Relaxed point defects in W2N3 (Cm)

Each is one defect in a periodic cell, named by the atoms that it adds and removes. Nearby atoms may have rearranged, and its site needn't be the most stable one. Unless it was free, the lattice is the bulk crystal's, which may come from another functional.

One interstitial Ne atom (N42NeW28), relaxed in r2SCAN with the lattice free:
71
Lattice="-0.0021 -8.6097 0.002 -8.3185 -0.0008 -5.0975 -7.4539 -21.5224 -15.2891" pbc="T T T"
N -14.843 -25.833 -19.002
N -14.933 -22.888 -19.007
N -14.935 -20.164 -19.018
W -13.231 -25.831 -17.636
N -11.637 -25.836 -16.457
N -11.548 -22.943 -16.478
N -11.563 -20.087 -16.468
W -9.957 -25.847 -15.251
W -12.454 -21.528 -15.268
W -7.444 -21.522 -15.257
W -12.407 -15.767 -15.156
W -7.413 -27.285 -15.141
W -7.414 -24.387 -15.131
W -9.919 -22.977 -15.131
W -9.928 -20.069 -15.114
W -12.422 -18.67 -15.145
N -9.128 -24.476 -13.912
N -9.028 -21.529 -13.893
N -11.643 -20.164 -13.91
N -9.119 -18.585 -13.906
N -11.54 -17.217 -13.909
N -11.627 -14.276 -13.92
W -7.421 -21.535 -12.538
W -9.927 -17.222 -12.54
N -5.722 -24.396 -11.391
N -5.816 -21.527 -11.369
N -8.239 -20.102 -11.409
N -5.727 -18.651 -11.391
N -8.311 -17.21 -11.401
N -10.741 -15.786 -11.392
N -8.231 -14.353 -11.397
N -10.83 -12.921 -11.38
N -10.756 -10.039 -11.409
W -6.621 -17.215 -10.199
W -9.132 -12.925 -10.199
W -6.601 -20.081 -10.07
W -9.092 -15.77 -10.079
W -6.59 -14.368 -10.066
W -9.095 -10.063 -10.122
N -8.298 -11.605 -8.89
N -8.173 -8.573 -8.888
N -5.821 -18.576 -8.835
N -5.797 -15.859 -8.834
N -8.305 -14.283 -8.84
N -5.718 -12.917 -8.823
Ne -9.106 -10.033 -7.493
W -4.117 -12.913 -7.441
W -6.562 -8.588 -7.448
W -9.113 -4.376 -7.447
N -4.926 -14.342 -6.284
N -4.927 -11.487 -6.28
N -4.998 -8.604 -6.274
N -7.416 -7.189 -6.282
N -7.515 -4.312 -6.268
N -7.344 -10.027 -6.227
W -3.316 -8.602 -5.095
W -5.816 -4.306 -5.08
W -3.28 -14.365 -4.965
W -3.283 -11.464 -4.971
W -5.782 -7.154 -4.958
W -5.766 -10.06 -4.935
N -2.533 -9.956 -3.79
N -2.386 -12.915 -3.728
N -4.89 -8.594 -3.713
N -2.481 -7.256 -3.742
N -4.983 -5.663 -3.735
N -4.978 -2.952 -3.729
W -3.33 -8.578 -2.345
N -1.607 -5.756 -1.175
N -1.738 -8.558 -1.108
N -1.617 -2.954 -1.135
